Relaxed structures from a DFT study of the Al-terminated θ-CuAl2(110) / 27.8 O atoms per nm² / Al2-terminated θ-CuAl2(110) junction

They can include metastable forms and reference structures, such as a clean host or a free molecule. Learned potentials proposed many of the starting structures, and made any amorphous part.

One of the parted halves (Al31Cu18), relaxed in r2SCAN with the first 27 atoms held:
49
Lattice="8.3567 0 0 -4.0469 7.3115 0 0 0 43" pbc="T T F"
Cu 2.862 0.885 28.694
Cu 0.795 2.104 28.694
Cu -1.272 3.322 28.694
Cu 5.017 4.541 28.694
Cu 2.95 5.76 28.694
Cu 0.883 6.978 28.694
Al 4.974 2.104 29.464
Al 0.839 4.541 29.464
Al -3.296 6.978 29.464
Al -0.63 2.049 30.816
Al 2.22 2.158 30.816
Al 3.593 4.487 30.816
Al -1.915 4.595 30.816
Al -0.542 6.924 30.816
Al 2.308 7.032 30.816
Al 4.974 2.104 32.167
Al 0.839 4.541 32.167
Al -3.296 6.978 32.167
Cu 2.862 0.885 32.937
Cu 0.795 2.104 32.937
Cu -1.272 3.322 32.937
Cu 5.017 4.541 32.937
Cu 2.95 5.76 32.937
Cu 0.883 6.978 32.937
Al 7.041 0.885 33.708
Al 2.906 3.322 33.708
Al -1.228 5.76 33.708
Al 2.91 3.333 22.948
Al 5.024 2.085 23.912
Al 0.797 4.577 23.912
Al -3.291 6.987 24.056
Cu 2.889 0.959 24.418
Cu 0.846 2.163 24.418
Cu 4.975 4.499 24.418
Cu 2.933 5.703 24.417
Cu -1.268 3.331 24.513
Cu 0.887 6.987 24.513
Al 7.057 0.886 25.157
Al -1.237 5.775 25.157
Al 2.911 3.33 25.538
Al 1.451 0.854 26.577
Al 4.279 0.928 26.598
Al 5.67 3.289 26.596
Al 0.147 3.363 26.598
Al 1.538 5.724 26.596
Al 4.367 5.8 26.579
Al 7.031 0.892 27.907
Al -1.218 5.754 27.907
Al 2.906 3.322 28.09

One of the parted halves (Al42Cu21O17), relaxed in r2SCAN with the first 21 atoms held:
80
Lattice="8.3567 0 0 -4.0469 7.3115 0 0 0 43" pbc="T T F"
Al 3.536 1.273 6.5
Al -0.599 3.71 6.5
Al 3.624 6.147 6.5
Cu 1.425 0.054 7.27
Cu -0.642 1.273 7.27
Cu 5.647 2.491 7.27
Cu 3.58 3.71 7.27
Cu 1.512 4.929 7.27
Cu -0.555 6.147 7.27
Al 5.603 0.054 8.041
Al 1.469 2.491 8.041
Al -2.666 4.929 8.041
Al 0 0 9.392
Al 2.85 0.109 9.392
Al 4.222 2.437 9.392
Al -1.285 2.546 9.392
Al 0.088 4.874 9.392
Al 2.937 4.983 9.392
Al 5.603 0.054 10.744
Al 1.469 2.491 10.744
Al -2.666 4.929 10.744
Cu 1.425 0.064 11.488
Cu -0.621 1.279 11.489
Cu 5.644 2.483 11.471
Cu 3.564 3.697 11.477
Cu 1.512 4.922 11.483
Cu -0.556 6.155 11.476
Al -0.583 3.703 12.224
Al 3.631 6.148 12.221
Al 3.502 1.285 12.271
Al 6.375 1.215 13.519
Al 4.973 3.797 13.499
Al 2.156 3.646 13.62
Al 0.851 6.11 13.554
Al -1.938 6.208 13.585
Al 0.771 1.294 13.695
Al -0.538 3.669 14.993
Al 3.643 6.16 14.994
Al 3.414 1.296 15.098
Cu 5.575 0.088 15.517
Cu 5.639 2.477 15.455
Cu -2.628 4.906 15.59
Cu 3.599 3.703 15.728
Cu -0.532 6.154 15.714
Cu 1.533 4.939 15.766
Cu 1.39 0.024 15.879
Cu -0.647 1.268 15.958
Cu 1.44 2.542 16.074
Al 5.259 2.787 17.748
Al -1.59 5.463 17.802
Al 1.046 6.907 17.816
Al 2.519 4.294 18.041
Al 4.105 7.073 18.027
Al -0.013 2.707 18.14
O -1.557 3.675 18.35
O 2.583 6.107 18.398
O 5.163 1.205 18.679
O 4.064 3.729 18.709
O -3.009 6.014 18.777
O -0.263 6.162 18.832
O -0.21 1.209 19.165
O 1.269 3.554 19.195
Al 4.964 4.701 19.989
Al 5.125 1.356 20.428
Al -0.513 6.155 20.569
O 5.315 3.017 20.818
Al -0.303 1.209 20.941
Al 1.182 3.733 20.974
O -1.859 5.18 21.012
O 3.697 0.541 21.107
O 3.689 5.213 21.112
O 6.459 0.512 21.285
O 0.933 5.442 21.323
O -0.342 2.925 21.483
O 0.996 0.532 21.8
O 2.489 3.015 21.985
Al -1.92 3.707 22.038
Al 2.455 6.175 22.011
Al 2.466 1.269 22.146
Al 3.812 4.232 22.727

One of the parted halves (Al30Cu18), relaxed in r2SCAN with the first 27 atoms held:
48
Lattice="8.3567 0 0 -4.0469 7.3115 0 0 0 43" pbc="T T F"
Cu 2.862 0.885 28.694
Cu 0.795 2.104 28.694
Cu -1.272 3.322 28.694
Cu 5.017 4.541 28.694
Cu 2.95 5.76 28.694
Cu 0.883 6.978 28.694
Al 4.974 2.104 29.464
Al 0.839 4.541 29.464
Al -3.296 6.978 29.464
Al -0.63 2.049 30.816
Al 2.22 2.158 30.816
Al 3.593 4.487 30.816
Al -1.915 4.595 30.816
Al -0.542 6.924 30.816
Al 2.308 7.032 30.816
Al 4.974 2.104 32.167
Al 0.839 4.541 32.167
Al -3.296 6.978 32.167
Cu 2.862 0.885 32.937
Cu 0.795 2.104 32.937
Cu -1.272 3.322 32.937
Cu 5.017 4.541 32.937
Cu 2.95 5.76 32.937
Cu 0.883 6.978 32.937
Al 7.041 0.885 33.708
Al 2.906 3.322 33.708
Al -1.228 5.76 33.708
Al 4.973 2.104 24.01
Al 0.839 4.542 24.01
Al -3.296 6.978 24.012
Cu 2.862 0.885 24.498
Cu 0.795 2.103 24.495
Cu -1.273 3.323 24.495
Cu 5.016 4.542 24.498
Cu 2.95 5.76 24.497
Cu 0.883 6.978 24.498
Al 7.04 0.886 25.191
Al 2.905 3.323 25.192
Al -1.229 5.76 25.192
Al 1.448 0.85 26.607
Al 4.277 0.923 26.607
Al 5.671 3.287 26.606
Al 0.141 3.358 26.606
Al 1.535 5.724 26.607
Al 4.363 5.795 26.607
Al 7.041 0.884 27.934
Al 2.907 3.322 27.934
Al -1.229 5.76 27.934
